Relaxed structures from a DFT study of 2,2,6,6-tetramethyl-3,5-heptanedione (enol) adsorbed on dried amorphous SiO2, with strained, exposed Si and 1.4 free OH per nm²

They can include metastable forms and reference structures, such as a clean host or a free molecule. Learned potentials proposed many of the starting structures, and made any amorphous part.

A slab (C11H36O118Si58), relaxed in r2SCAN+rVV10 with the first 68 atoms held:
223
Lattice="16.9037 0 0 -0.0083 17.1644 0 0 0 34" pbc="T T F"
H 10.616 1.342 5
H 2.16 9.924 5
H 2.668 0.668 5.221
H 15.612 7.37 5.189
H 7.798 8.538 5.236
H 11.116 9.251 5.221
H 7.156 15.953 5.189
H 16.245 17.12 5.236
O 8.445 7.943 5.618
O 16.893 16.526 5.618
O 2.127 1.013 5.933
O 10.575 9.595 5.933
O 16.772 5.327 6.092
O 8.316 13.909 6.092
H 2.018 3.974 6.212
H 10.465 12.556 6.212
Si 10.798 1.415 6.449
Si 15.903 6.655 6.436
Si 2.342 9.997 6.449
Si 7.447 15.237 6.436
O 12.301 2.023 6.744
Si 9.534 8.569 6.654
O 3.845 10.605 6.744
Si 1.078 17.151 6.654
H 5.013 0.811 6.884
H 13.46 9.393 6.884
Si 1.007 4.649 7.027
Si 9.455 13.231 7.027
O 9.667 2.399 7.086
O 14.518 6.223 7.147
O 2.218 8.501 7.092
O 1.211 10.981 7.086
O 6.062 14.805 7.147
O 10.665 17.083 7.092
O 10.306 7.273 7.21
O 1.85 15.855 7.21
O 16.693 7.598 7.481
O 8.237 16.18 7.481
O 14.925 2.126 7.704
O 6.469 10.708 7.704
O 0.374 0.865 7.784
O 1.732 5.891 7.81
O 8.822 9.447 7.784
O 10.179 14.474 7.81
O 10.386 4.781 7.875
O 1.93 13.363 7.875
Si 13.327 1.973 8
O 0.263 3.551 7.951
Si 1.32 7.47 7.968
Si 4.871 10.555 8
O 8.71 12.133 7.951
Si 9.767 16.052 7.968
Si 16.445 2.143 8.301
Si 9.608 3.451 8.312
Si 10.825 6.255 8.346
Si 7.989 10.725 8.301
Si 1.152 12.034 8.312
Si 2.369 14.837 8.346
O 13.062 0.506 8.647
O 4.606 9.089 8.647
O 8.096 3.811 8.835
O 16.543 12.393 8.835
O 12.956 3.131 9.101
O 4.5 11.713 9.101
O 10.351 2.717 9.562
O 1.894 11.3 9.562
O 10.039 6.651 9.685
O 1.583 15.233 9.685
Si 5.171 0.851 8.363
Si 13.598 9.467 8.354
O 6.366 1.911 8.528
O 14.8 10.516 8.512
Si 13.98 6.532 8.633
Si 5.528 15.081 8.631
O 12.408 6.186 8.653
O 3.949 14.769 8.654
O 14.126 8.083 9.01
O 5.693 16.631 9.023
O 3.837 1.269 9.213
O 12.266 9.884 9.203
O 6.515 14.173 9.523
O 9.745 16.418 9.542
Si 7.029 2.889 9.601
O 14.955 5.721 9.639
O 1.283 7.818 9.55
Si 15.474 11.475 9.595
O 16.546 1.888 9.871
O 8.046 10.495 9.889
Si 4.739 8.728 10.245
Si 13.187 0.196 10.272
O 5.823 3.742 10.271
O 14.271 12.343 10.25
O 0.295 4.321 10.55
O 6.169 8.049 10.541
O 7.955 2.078 10.669
Si 13.242 3.12 10.681
O 16.394 10.647 10.654
Si 4.795 11.66 10.697
O 14.627 16.798 10.713
Si 3.332 1.327 10.764
Si 15.675 4.839 10.759
O 3.557 7.757 10.777
Si 11.754 9.938 10.754
O 8.7 12.861 10.751
Si 7.183 13.445 10.782
O 12.021 16.358 10.777
O 2.088 2.367 10.858
Si 0.528 2.735 10.919
O 14.812 3.461 10.896
O 10.495 10.942 10.857
Si 9.545 2.317 10.953
Si 1.967 7.996 11.004
Si 1.081 10.898 10.954
Si 8.92 11.254 11.024
O 6.337 12.068 11.01
Si 10.423 16.592 10.997
O 12.962 1.588 11.086
O 4.569 10.114 11.076
Si 10.068 7.343 11.153
O 11.282 8.446 11.232
Si 1.616 15.909 11.169
O 2.83 17.013 11.245
O 10.163 0.946 11.521
O 8.676 8.105 11.45
O 1.691 9.516 11.527
O 0.242 16.712 11.5
O 12.551 4.241 11.641
O 4.543 1.954 11.684
O 12.962 10.579 11.672
Si 13.655 12.072 11.728
O 4.026 12.701 11.675
Si 5.236 3.442 11.757
Si 7.103 8.017 11.877
O 9.71 3.534 11.998
O 1.206 12.095 12.021
O 7.05 14.453 12.01
Si 15.605 16.641 12.006
O 1.396 6.984 12.138
O 9.853 15.581 12.111
O 15.637 5.554 12.182
O 16.771 2.414 12.339
O 4.134 4.485 12.34
O 10.28 6.174 12.27
O 12.555 13.143 12.262
O 1.785 14.722 12.262
O 6.945 6.508 12.487
O 8.42 10.738 12.471
O 15.378 15.144 12.577
O 6.563 3.719 12.683
O 14.968 12.338 12.674
O 6.6 9.209 12.85
Si 9.96 4.761 13.014
Si 1.473 13.324 13.04
O 15.252 0.658 13.125
Si 15.364 2.312 13.203
O 13.734 2.745 13.331
Si 12.893 4.181 13.273
Si 4.402 12.721 13.306
Si 6.945 5.157 13.376
Si 6.91 10.825 13.407
Si 15.349 13.752 13.419
O 5.243 11.313 13.524
Si 7.059 13.911 13.547
H 9.361 10.243 13.614
Si 15.621 5.092 13.739
H 12.157 7.736 13.678
Si 9.801 15.343 13.73
Si 1.391 6.704 13.752
O 7.452 12.391 13.786
O 5.406 13.924 13.85
O 11.358 4.387 13.862
Si 4.068 4.906 13.931
O 8.534 4.961 13.859
O 2.855 12.947 13.89
O 0.035 13.529 13.874
Si 12.452 13.492 13.872
O 13.955 5.245 13.975
O 2.79 5.908 14.089
H 12.566 9.413 14.07
O 11.161 14.467 14.076
O 15.878 3.541 14.217
O 10.152 9.962 14.193
O 8.332 14.751 14.178
O 5.604 5.398 14.341
O 0.017 5.935 14.28
H 1.964 8.789 14.321
O 13.974 13.983 14.341
C 12.403 8.422 14.489
H 11.412 11.62 14.519
H 10.749 0.023 14.561
O 1.363 8.09 14.589
O 9.898 16.731 14.559
O 12.211 12.123 14.713
H 5.2 7.844 14.846
O 3.823 3.619 14.888
H 13.336 8.084 14.942
H 2.925 3.292 14.968
C 10.003 8.95 14.999
O 7.399 10.275 14.951
H 4.892 9.557 15.17
H 10.752 6.312 15.443
C 8.779 8.442 15.449
C 7.569 9.125 15.52
C 11.308 8.425 15.564
C 5.135 8.599 15.628
H 8.844 7.531 16.015
C 11.17 7.022 16.157
H 4.33 8.32 16.311
H 11.9 10.403 16.325
H 6.845 6.529 16.376
H 12.164 6.663 16.425
C 6.446 8.675 16.433
C 11.701 9.401 16.699
H 10.562 7.011 17.063
C 6.712 7.33 17.105
H 6.075 10.733 17.063
H 12.614 9.026 17.165
H 10.922 9.448 17.463
C 6.307 9.769 17.512
H 5.849 7.067 17.717
H 7.583 7.366 17.762
H 7.223 9.866 18.098
H 5.495 9.491 18.187

A slab (C11H36O118Si58), relaxed in r2SCAN+rVV10 with the first 68 atoms held:
223
Lattice="16.9037 0 0 -0.0083 17.1644 0 0 0 34" pbc="T T F"
H 10.616 1.342 5
H 2.16 9.924 5
H 2.668 0.668 5.221
H 15.612 7.37 5.189
H 7.798 8.538 5.236
H 11.116 9.251 5.221
H 7.156 15.953 5.189
H 16.245 17.12 5.236
O 8.445 7.943 5.618
O 16.893 16.526 5.618
O 2.127 1.013 5.933
O 10.575 9.595 5.933
O 16.772 5.327 6.092
O 8.316 13.909 6.092
H 2.018 3.974 6.212
H 10.465 12.556 6.212
Si 10.798 1.415 6.449
Si 15.903 6.655 6.436
Si 2.342 9.997 6.449
Si 7.447 15.237 6.436
O 12.301 2.023 6.744
Si 9.534 8.569 6.654
O 3.845 10.605 6.744
Si 1.078 17.151 6.654
H 5.013 0.811 6.884
H 13.46 9.393 6.884
Si 1.007 4.649 7.027
Si 9.455 13.231 7.027
O 9.667 2.399 7.086
O 14.518 6.223 7.147
O 2.218 8.501 7.092
O 1.211 10.981 7.086
O 6.062 14.805 7.147
O 10.665 17.083 7.092
O 10.306 7.273 7.21
O 1.85 15.855 7.21
O 16.693 7.598 7.481
O 8.237 16.18 7.481
O 14.925 2.126 7.704
O 6.469 10.708 7.704
O 0.374 0.865 7.784
O 1.732 5.891 7.81
O 8.822 9.447 7.784
O 10.179 14.474 7.81
O 10.386 4.781 7.875
O 1.93 13.363 7.875
Si 13.327 1.973 8
O 0.263 3.551 7.951
Si 1.32 7.47 7.968
Si 4.871 10.555 8
O 8.71 12.133 7.951
Si 9.767 16.052 7.968
Si 16.445 2.143 8.301
Si 9.608 3.451 8.312
Si 10.825 6.255 8.346
Si 7.989 10.725 8.301
Si 1.152 12.034 8.312
Si 2.369 14.837 8.346
O 13.062 0.506 8.647
O 4.606 9.089 8.647
O 8.096 3.811 8.835
O 16.543 12.393 8.835
O 12.956 3.131 9.101
O 4.5 11.713 9.101
O 10.351 2.717 9.562
O 1.894 11.3 9.562
O 10.039 6.651 9.685
O 1.583 15.233 9.685
Si 5.165 0.862 8.361
Si 13.591 9.472 8.357
O 6.359 1.921 8.53
O 14.791 10.524 8.519
Si 13.98 6.535 8.633
Si 5.529 15.091 8.631
O 12.409 6.185 8.653
O 3.95 14.77 8.655
O 14.122 8.087 9.008
O 5.685 16.643 9.019
O 3.831 1.281 9.211
O 12.259 9.887 9.21
O 1.285 7.822 9.55
O 6.528 14.216 9.541
O 9.748 16.411 9.545
Si 7.03 2.892 9.604
O 14.958 5.732 9.643
Si 15.472 11.479 9.601
O 16.549 1.887 9.871
O 8.04 10.489 9.882
Si 4.746 8.733 10.248
Si 13.191 0.197 10.272
O 5.829 3.747 10.282
O 14.274 12.343 10.27
O 0.297 4.322 10.547
O 6.173 8.056 10.558
O 7.957 2.078 10.67
Si 13.244 3.122 10.681
O 16.397 10.649 10.657
Si 4.8 11.667 10.693
O 8.71 12.861 10.72
O 14.632 16.8 10.715
Si 3.331 1.331 10.764
Si 15.676 4.841 10.758
O 3.562 7.763 10.777
Si 11.745 9.936 10.762
Si 7.199 13.452 10.777
O 12.027 16.357 10.777
O 2.087 2.369 10.867
Si 0.527 2.737 10.918
O 14.813 3.465 10.885
O 10.48 10.928 10.875
Si 9.548 2.313 10.954
Si 1.972 7.995 11.002
Si 1.083 10.898 10.954
Si 8.902 11.251 11.027
O 6.336 12.088 10.986
Si 10.429 16.585 10.999
O 12.966 1.589 11.087
O 4.578 10.12 11.078
Si 10.067 7.341 11.155
O 11.287 8.437 11.236
Si 1.622 15.909 11.168
O 2.834 17.014 11.241
O 10.164 0.94 11.52
O 8.678 8.101 11.456
O 1.69 9.514 11.534
O 0.249 16.713 11.503
O 12.556 4.241 11.645
O 4.544 1.953 11.685
O 12.96 10.571 11.681
Si 13.66 12.06 11.748
O 4.029 12.705 11.675
Si 5.24 3.438 11.766
Si 7.109 8.01 11.893
O 9.718 3.523 12.008
O 1.216 12.091 12.025
O 7.09 14.416 12.042
Si 15.611 16.638 12.006
O 1.402 6.979 12.132
O 9.872 15.574 12.122
O 15.643 5.544 12.188
O 16.765 2.419 12.338
O 10.278 6.165 12.266
O 12.561 13.121 12.303
O 1.796 14.721 12.26
O 4.139 4.482 12.351
O 8.342 10.771 12.443
O 6.953 6.49 12.483
O 15.391 15.136 12.568
O 6.565 3.706 12.697
O 14.979 12.33 12.689
O 6.608 9.171 12.904
Si 9.965 4.757 13.017
Si 1.488 13.324 13.04
O 15.258 0.652 13.13
Si 15.367 2.306 13.21
O 13.739 2.744 13.331
Si 12.899 4.182 13.276
Si 4.418 12.722 13.302
Si 6.952 5.148 13.382
Si 6.923 10.809 13.401
Si 15.365 13.75 13.421
O 5.264 11.311 13.5
Si 7.089 13.879 13.58
Si 15.631 5.082 13.745
Si 1.397 6.702 13.746
Si 9.82 15.337 13.741
H 11.718 7.772 13.807
O 11.365 4.393 13.868
Si 4.074 4.907 13.94
O 8.541 4.953 13.867
O 7.466 12.365 13.895
O 2.871 12.945 13.891
O 0.051 13.529 13.875
Si 12.474 13.491 13.909
O 5.428 13.911 13.858
O 13.964 5.242 13.982
O 2.793 5.907 14.095
O 11.177 14.462 14.099
O 15.882 3.532 14.229
H 1.804 8.857 14.161
H 12.302 9.402 14.19
O 8.36 14.734 14.201
O 5.612 5.396 14.349
O 0.031 5.923 14.282
O 14.001 13.993 14.351
H 10.745 0.049 14.527
O 1.373 8.099 14.565
C 12.141 8.402 14.59
O 9.91 16.73 14.564
H 5.153 7.822 14.735
H 9.124 10.564 14.701
H 11.421 11.678 14.725
O 12.26 12.147 14.796
O 3.827 3.625 14.904
H 13.11 7.985 14.867
H 4.808 9.545 14.927
O 10.023 10.205 14.886
H 2.929 3.299 14.983
O 7.426 10.247 14.987
C 5 8.617 15.462
C 9.918 9.044 15.491
H 10.55 6.352 15.671
C 7.459 9.147 15.677
C 11.241 8.418 15.838
C 8.686 8.503 15.853
H 4.121 8.372 16.062
C 11.085 6.995 16.372
H 8.701 7.573 16.395
C 6.204 8.738 16.41
H 6.599 6.595 16.519
H 12.077 6.565 16.513
H 12.089 10.312 16.553
C 11.887 9.308 16.924
H 5.765 10.83 16.876
C 6.377 7.431 17.183
H 12.835 8.854 17.217
H 10.572 6.97 17.335
C 5.936 9.893 17.404
H 5.439 7.2 17.69
H 11.252 9.373 17.811
H 7.154 7.504 17.945
H 5.043 9.647 17.981
H 6.769 10.024 18.098

A slab (C11H36O118Si58), relaxed in r2SCAN+rVV10 with the first 68 atoms held:
223
Lattice="16.9037 0 0 -0.0083 17.1644 0 0 0 34" pbc="T T F"
H 10.616 1.342 5
H 2.16 9.924 5
H 2.668 0.668 5.221
H 15.612 7.37 5.189
H 7.798 8.538 5.236
H 11.116 9.251 5.221
H 7.156 15.953 5.189
H 16.245 17.12 5.236
O 8.445 7.943 5.618
O 16.893 16.526 5.618
O 2.127 1.013 5.933
O 10.575 9.595 5.933
O 16.772 5.327 6.092
O 8.316 13.909 6.092
H 2.018 3.974 6.212
H 10.465 12.556 6.212
Si 10.798 1.415 6.449
Si 15.903 6.655 6.436
Si 2.342 9.997 6.449
Si 7.447 15.237 6.436
O 12.301 2.023 6.744
Si 9.534 8.569 6.654
O 3.845 10.605 6.744
Si 1.078 17.151 6.654
H 5.013 0.811 6.884
H 13.46 9.393 6.884
Si 1.007 4.649 7.027
Si 9.455 13.231 7.027
O 9.667 2.399 7.086
O 14.518 6.223 7.147
O 2.218 8.501 7.092
O 1.211 10.981 7.086
O 6.062 14.805 7.147
O 10.665 17.083 7.092
O 10.306 7.273 7.21
O 1.85 15.855 7.21
O 16.693 7.598 7.481
O 8.237 16.18 7.481
O 14.925 2.126 7.704
O 6.469 10.708 7.704
O 0.374 0.865 7.784
O 1.732 5.891 7.81
O 8.822 9.447 7.784
O 10.179 14.474 7.81
O 10.386 4.781 7.875
O 1.93 13.363 7.875
Si 13.327 1.973 8
O 0.263 3.551 7.951
Si 1.32 7.47 7.968
Si 4.871 10.555 8
O 8.71 12.133 7.951
Si 9.767 16.052 7.968
Si 16.445 2.143 8.301
Si 9.608 3.451 8.312
Si 10.825 6.255 8.346
Si 7.989 10.725 8.301
Si 1.152 12.034 8.312
Si 2.369 14.837 8.346
O 13.062 0.506 8.647
O 4.606 9.089 8.647
O 8.096 3.811 8.835
O 16.543 12.393 8.835
O 12.956 3.131 9.101
O 4.5 11.713 9.101
O 10.351 2.717 9.562
O 1.894 11.3 9.562
O 10.039 6.651 9.685
O 1.583 15.233 9.685
Si 5.171 0.851 8.363
Si 13.597 9.467 8.354
O 6.365 1.911 8.529
O 14.799 10.517 8.511
Si 13.981 6.532 8.633
Si 5.528 15.081 8.631
O 12.408 6.186 8.653
O 3.949 14.769 8.654
O 14.126 8.083 9.01
O 5.693 16.631 9.023
O 3.837 1.268 9.213
O 12.265 9.883 9.204
O 6.515 14.172 9.522
O 9.745 16.417 9.542
Si 7.029 2.889 9.601
O 14.955 5.722 9.639
O 1.283 7.819 9.55
Si 15.473 11.475 9.595
O 16.546 1.887 9.871
O 8.046 10.495 9.889
Si 4.739 8.728 10.245
Si 13.187 0.196 10.272
O 5.823 3.742 10.271
O 14.27 12.342 10.251
O 0.295 4.321 10.55
O 6.168 8.047 10.54
O 7.955 2.078 10.669
Si 13.241 3.12 10.681
O 16.394 10.646 10.653
Si 4.794 11.661 10.697
O 14.626 16.798 10.714
Si 3.331 1.327 10.765
Si 15.675 4.839 10.759
O 3.557 7.757 10.777
Si 11.753 9.936 10.755
O 8.699 12.861 10.752
Si 7.182 13.445 10.782
O 12.02 16.358 10.777
O 2.088 2.367 10.858
Si 0.527 2.735 10.919
O 14.811 3.461 10.895
O 10.495 10.941 10.859
Si 9.545 2.317 10.953
Si 1.967 7.996 11.004
Si 1.08 10.898 10.953
Si 8.919 11.253 11.025
O 6.336 12.068 11.011
Si 10.423 16.591 10.997
O 12.962 1.588 11.086
O 4.567 10.114 11.075
Si 10.067 7.342 11.154
O 11.281 8.445 11.233
Si 1.615 15.909 11.169
O 2.828 17.013 11.245
O 10.163 0.945 11.521
O 8.675 8.104 11.45
O 1.691 9.515 11.528
O 0.24 16.711 11.501
O 12.551 4.241 11.641
O 4.543 1.954 11.684
O 12.962 10.577 11.673
Si 13.655 12.07 11.729
O 4.023 12.703 11.673
Si 5.236 3.442 11.758
Si 7.101 8.017 11.877
O 9.71 3.533 11.999
O 1.204 12.094 12.021
O 7.049 14.454 12.009
Si 15.604 16.64 12.007
O 1.396 6.983 12.137
O 9.853 15.58 12.112
O 15.637 5.552 12.183
O 16.77 2.414 12.339
O 4.134 4.485 12.341
O 10.279 6.173 12.27
O 12.554 13.139 12.263
O 1.783 14.722 12.261
O 6.944 6.508 12.488
O 8.417 10.738 12.472
O 15.375 15.143 12.579
O 6.563 3.719 12.684
O 14.968 12.337 12.674
O 6.597 9.21 12.848
Si 9.959 4.761 13.014
Si 1.471 13.324 13.04
O 15.252 0.657 13.126
Si 15.363 2.311 13.204
O 13.734 2.744 13.331
Si 12.893 4.18 13.273
Si 4.399 12.722 13.305
Si 6.945 5.157 13.377
Si 6.905 10.826 13.405
Si 15.347 13.751 13.419
O 5.239 11.315 13.521
Si 7.057 13.911 13.546
H 9.35 10.229 13.621
Si 15.622 5.09 13.74
H 12.123 7.706 13.694
Si 9.8 15.341 13.73
Si 1.39 6.704 13.751
O 7.448 12.392 13.784
O 5.404 13.926 13.848
O 11.358 4.387 13.862
Si 4.067 4.906 13.932
O 8.534 4.96 13.86
O 2.853 12.947 13.889
O 0.033 13.528 13.874
Si 12.45 13.489 13.873
O 13.956 5.244 13.976
O 2.789 5.907 14.09
H 12.546 9.38 14.085
O 11.158 14.463 14.076
O 15.878 3.54 14.219
O 10.136 9.942 14.201
O 8.33 14.751 14.178
O 5.604 5.398 14.342
O 0.018 5.934 14.281
H 1.942 8.8 14.298
O 13.972 13.979 14.341
C 12.374 8.391 14.505
H 11.407 11.619 14.524
H 10.75 0.02 14.564
O 1.363 8.091 14.586
O 9.898 16.729 14.561
O 12.209 12.119 14.715
H 5.188 7.833 14.829
O 3.823 3.619 14.889
O 7.389 10.276 14.95
H 2.925 3.292 14.97
H 13.303 8.046 14.96
C 9.977 8.934 15.011
H 4.871 9.548 15.13
H 10.711 6.293 15.469
C 8.75 8.435 15.459
C 7.543 9.126 15.522
C 11.278 8.405 15.579
C 5.11 8.596 15.602
H 8.807 7.524 16.029
C 11.132 7.005 16.179
H 4.295 8.323 16.276
H 11.877 10.384 16.33
H 6.807 6.538 16.396
C 6.409 8.685 16.425
H 12.123 6.642 16.451
C 11.675 9.384 16.709
H 6.022 10.749 17.028
H 10.522 7.003 17.084
C 6.668 7.348 17.114
H 12.588 9.008 17.176
H 10.897 9.437 17.473
C 6.25 9.79 17.49
H 5.799 7.092 17.722
H 7.533 7.39 17.78
H 7.158 9.896 18.089
H 5.43 9.516 18.156

A slab (C11H36O118Si58), relaxed in r2SCAN+rVV10 with the first 68 atoms held:
223
Lattice="16.9037 0 0 -0.0083 17.1644 0 0 0 34" pbc="T T F"
H 10.616 1.342 5
H 2.16 9.924 5
H 2.668 0.668 5.221
H 15.612 7.37 5.189
H 7.798 8.538 5.236
H 11.116 9.251 5.221
H 7.156 15.953 5.189
H 16.245 17.12 5.236
O 8.445 7.943 5.618
O 16.893 16.526 5.618
O 2.127 1.013 5.933
O 10.575 9.595 5.933
O 16.772 5.327 6.092
O 8.316 13.909 6.092
H 2.018 3.974 6.212
H 10.465 12.556 6.212
Si 10.798 1.415 6.449
Si 15.903 6.655 6.436
Si 2.342 9.997 6.449
Si 7.447 15.237 6.436
O 12.301 2.023 6.744
Si 9.534 8.569 6.654
O 3.845 10.605 6.744
Si 1.078 17.151 6.654
H 5.013 0.811 6.884
H 13.46 9.393 6.884
Si 1.007 4.649 7.027
Si 9.455 13.231 7.027
O 9.667 2.399 7.086
O 14.518 6.223 7.147
O 2.218 8.501 7.092
O 1.211 10.981 7.086
O 6.062 14.805 7.147
O 10.665 17.083 7.092
O 10.306 7.273 7.21
O 1.85 15.855 7.21
O 16.693 7.598 7.481
O 8.237 16.18 7.481
O 14.925 2.126 7.704
O 6.469 10.708 7.704
O 0.374 0.865 7.784
O 1.732 5.891 7.81
O 8.822 9.447 7.784
O 10.179 14.474 7.81
O 10.386 4.781 7.875
O 1.93 13.363 7.875
Si 13.327 1.973 8
O 0.263 3.551 7.951
Si 1.32 7.47 7.968
Si 4.871 10.555 8
O 8.71 12.133 7.951
Si 9.767 16.052 7.968
Si 16.445 2.143 8.301
Si 9.608 3.451 8.312
Si 10.825 6.255 8.346
Si 7.989 10.725 8.301
Si 1.152 12.034 8.312
Si 2.369 14.837 8.346
O 13.062 0.506 8.647
O 4.606 9.089 8.647
O 8.096 3.811 8.835
O 16.543 12.393 8.835
O 12.956 3.131 9.101
O 4.5 11.713 9.101
O 10.351 2.717 9.562
O 1.894 11.3 9.562
O 10.039 6.651 9.685
O 1.583 15.233 9.685
Si 5.165 0.862 8.361
Si 13.59 9.472 8.357
O 6.359 1.922 8.53
O 14.789 10.525 8.52
Si 13.98 6.536 8.633
Si 5.529 15.091 8.631
O 12.409 6.186 8.653
O 3.95 14.77 8.655
O 14.123 8.088 9.008
O 5.685 16.643 9.019
O 3.83 1.281 9.211
O 12.258 9.886 9.21
O 1.285 7.823 9.549
O 6.528 14.216 9.541
O 9.748 16.411 9.545
Si 7.03 2.893 9.604
O 14.958 5.733 9.644
Si 15.472 11.48 9.601
O 16.549 1.887 9.871
O 8.04 10.489 9.882
Si 4.746 8.734 10.248
Si 13.191 0.196 10.272
O 5.829 3.747 10.282
O 14.274 12.343 10.272
O 0.296 4.322 10.547
O 6.172 8.056 10.56
O 7.957 2.079 10.67
Si 13.243 3.122 10.681
O 16.397 10.649 10.656
Si 4.8 11.668 10.693
O 8.71 12.86 10.72
O 14.631 16.8 10.716
Si 3.331 1.331 10.765
Si 15.676 4.841 10.758
O 3.561 7.763 10.777
Si 11.744 9.934 10.763
Si 7.199 13.452 10.777
O 12.026 16.357 10.777
O 2.087 2.369 10.867
Si 0.526 2.737 10.919
O 14.813 3.465 10.884
O 10.479 10.926 10.876
Si 9.548 2.313 10.954
Si 1.972 7.995 11.001
Si 1.083 10.898 10.954
Si 8.901 11.25 11.028
O 6.335 12.089 10.986
Si 10.429 16.585 10.999
O 12.965 1.589 11.087
O 4.577 10.12 11.078
Si 10.067 7.34 11.155
O 11.287 8.436 11.237
Si 1.621 15.909 11.168
O 2.833 17.014 11.241
O 10.164 0.939 11.52
O 8.677 8.101 11.457
O 1.688 9.513 11.535
O 0.248 16.712 11.504
O 12.556 4.241 11.645
O 4.544 1.953 11.685
O 12.96 10.569 11.681
Si 13.659 12.058 11.75
O 4.028 12.707 11.673
Si 5.24 3.439 11.766
Si 7.108 8.01 11.895
O 9.718 3.522 12.009
O 1.216 12.09 12.026
O 7.091 14.417 12.042
Si 15.61 16.637 12.007
O 1.401 6.977 12.129
O 9.873 15.574 12.123
O 15.642 5.543 12.188
O 16.764 2.418 12.338
O 10.277 6.164 12.265
O 12.56 13.116 12.307
O 1.795 14.721 12.26
O 4.138 4.482 12.351
O 8.34 10.771 12.444
O 6.951 6.49 12.485
O 15.389 15.135 12.57
O 6.565 3.706 12.697
O 14.978 12.328 12.69
O 6.607 9.171 12.905
Si 9.965 4.756 13.017
Si 1.487 13.324 13.04
O 15.258 0.652 13.132
Si 15.366 2.306 13.211
O 13.739 2.744 13.331
Si 12.899 4.182 13.276
Si 4.416 12.724 13.3
Si 6.951 5.147 13.383
Si 6.92 10.81 13.4
Si 15.364 13.749 13.422
O 5.262 11.313 13.497
Si 7.089 13.88 13.579
Si 15.631 5.082 13.745
Si 1.396 6.702 13.744
Si 9.82 15.337 13.741
H 11.671 7.772 13.831
O 11.365 4.394 13.869
Si 4.072 4.906 13.941
O 8.54 4.952 13.867
O 7.465 12.366 13.895
O 2.87 12.947 13.89
O 0.051 13.529 13.875
Si 12.473 13.488 13.913
O 5.427 13.912 13.856
O 13.964 5.242 13.983
O 2.791 5.906 14.096
H 1.756 8.87 14.121
O 11.176 14.46 14.101
O 15.882 3.531 14.23
H 12.278 9.393 14.22
O 8.359 14.735 14.202
O 0.031 5.922 14.282
O 5.611 5.395 14.35
O 14 13.989 14.353
H 10.746 0.05 14.526
O 1.377 8.103 14.556
C 12.105 8.393 14.616
O 9.911 16.73 14.564
H 5.146 7.809 14.726
H 9.102 10.573 14.734
H 11.413 11.686 14.744
O 12.256 12.147 14.803
O 3.825 3.624 14.903
H 13.069 7.961 14.889
H 4.788 9.533 14.896
O 10.001 10.212 14.921
H 2.926 3.298 14.981
O 7.409 10.253 14.993
C 4.977 8.611 15.442
C 9.889 9.048 15.519
H 10.507 6.354 15.7
C 7.43 9.153 15.685
C 11.209 8.416 15.867
C 8.655 8.508 15.873
H 4.091 8.367 16.033
C 11.044 6.995 16.402
H 8.664 7.579 16.415
C 6.168 8.748 16.405
H 6.564 6.607 16.545
H 12.033 6.56 16.547
H 12.069 10.305 16.577
H 5.709 10.843 16.844
C 11.863 9.303 16.949
C 6.336 7.452 17.196
H 12.81 8.845 17.239
H 10.528 6.974 17.363
C 5.881 9.913 17.384
H 5.395 7.226 17.699
H 11.231 9.372 17.837
H 7.108 7.536 17.964
H 4.984 9.666 17.954
H 6.706 10.058 18.085
